Relaxed structures: In0.375Ga0.625Sb/In0.1875Ga0.8125Sb on GaSb(001)

Each layer is strained to the substrate's lattice, and an alloy is one quasirandom cell.

A superlattice of the two layers (Ga35In13Sb48), relaxed in r2SCAN:
96
Lattice="8.6394 0 0 0 8.6394 0 0 0 38.0562" pbc="T T T"
Ga 0 4.368 0.718
Ga 4.319 8.597 0.728
Ga 4.32 4.35 0.758
In 0 8.614 0.777
Sb 2.153 4.404 2.265
Sb 6.486 4.405 2.265
Sb 2.275 8.552 2.378
Sb 6.364 8.551 2.378
Ga 2.196 6.439 3.945
Ga 6.443 6.44 3.946
In 2.203 2.196 3.962
In 6.436 2.196 3.961
Sb 0 6.471 5.43
Sb -0.001 2.146 5.621
Sb 4.32 6.374 5.551
Sb 4.32 2.265 5.745
In 0 4.364 7.266
Ga 4.32 4.371 7.284
In 0 8.575 7.272
In 4.319 8.588 7.271
Sb 2.254 4.339 8.914
Sb 6.384 4.339 8.915
Sb 2.16 8.627 9.022
Sb 6.479 8.626 9.021
Ga 2.193 2.195 10.491
Ga 6.447 2.194 10.491
Ga 2.193 6.449 10.493
Ga 6.447 6.45 10.494
Sb 0 6.386 11.95
Sb 0 2.268 11.988
Sb 4.32 2.152 12.093
Sb 4.32 6.48 12.054
Ga 4.32 4.342 13.593
Ga 0 4.355 13.603
In 0 8.623 13.597
Ga 4.32 8.606 13.625
Sb 2.172 4.401 15.124
Sb 6.467 4.402 15.124
Sb 2.241 8.555 15.241
Sb 6.398 8.554 15.24
In 2.195 2.198 16.822
In 6.445 2.198 16.821
Ga 2.19 6.438 16.808
Ga 6.45 6.438 16.809
Sb 0 6.389 18.314
Sb 4.32 6.458 18.403
Sb 0 2.252 18.505
Sb 4.32 2.173 18.596
Ga 0 4.37 20.037
Ga 4.32 4.37 20.037
In 0 8.584 20.042
Ga 4.32 8.591 20.002
Sb 2.178 4.352 21.578
Sb 6.462 4.352 21.578
Sb 2.272 8.612 21.646
Sb 6.368 8.612 21.646
Ga 2.22 2.178 23.115
Ga 6.421 2.178 23.115
Ga 2.22 6.464 23.17
Ga 6.42 6.464 23.17
Sb 0.001 2.158 24.545
Sb 0 6.483 24.583
Sb 4.32 2.171 24.752
Sb 4.32 6.467 24.787
In 0 0.01 26.303
Ga 4.32 0.006 26.318
In 0 4.31 26.3
Ga 4.32 4.312 26.312
Sb 2.259 4.315 27.932
Sb 6.381 4.315 27.932
Sb 2.244 0.003 27.953
Sb 6.396 0.003 27.953
Ga 2.21 2.172 29.47
Ga 6.429 2.172 29.47
Ga 2.21 6.466 29.469
Ga 6.43 6.466 29.469
Sb 0 2.24 30.923
Sb 0 6.399 30.931
Sb 4.32 2.151 31.064
Sb 4.32 6.486 31.071
In 0 0.006 32.575
Ga 4.32 0.005 32.614
Ga 0 4.313 32.553
Ga 4.32 4.313 32.577
Sb 2.167 4.308 34.102
Sb 6.472 4.308 34.103
Sb 2.238 0.012 34.222
Sb 6.402 0.012 34.222
Ga 2.187 2.196 35.717
Ga 6.452 2.196 35.717
Ga 2.188 6.444 35.664
Ga 6.452 6.444 35.665
Sb 0 6.413 37.135
Sb 0 2.246 37.213
Sb 4.32 6.452 37.225
Sb 4.32 2.177 37.303
